Relaxed structures: ZnS/ZnSe on ZnS0.5Se0.5(001)

Each layer is strained to the substrate's lattice, and an alloy is one quasirandom cell.

A superlattice of the two layers (6 S, 6 Se and 12 Zn atoms), relaxed in r2SCAN:
24
Lattice="3.8954 0 0 0 3.8954 0 0 0 33.0233" pbc="T T T"
Zn 0 0 0.671
S 1.948 0 1.975
Zn 1.948 1.948 3.278
S 0 1.948 4.578
Zn 0 0 5.879
S 1.948 0 7.177
Zn 1.948 1.948 8.477
S 0 1.948 9.778
Zn 0 0 11.08
S 1.948 0 12.385
Zn 1.948 1.948 13.689
S 0 1.948 14.993
Zn 0 0 16.295
Se 1.948 0 17.743
Zn 1.948 1.948 19.191
Se 0 1.948 20.642
Zn 0 0 22.094
Se 1.948 0 23.547
Zn 1.948 1.948 24.999
Se 0 1.948 26.448
Zn 0 0 27.896
Se 1.948 0 29.345
Zn 1.948 1.948 30.795
Se 0 1.948 32.241
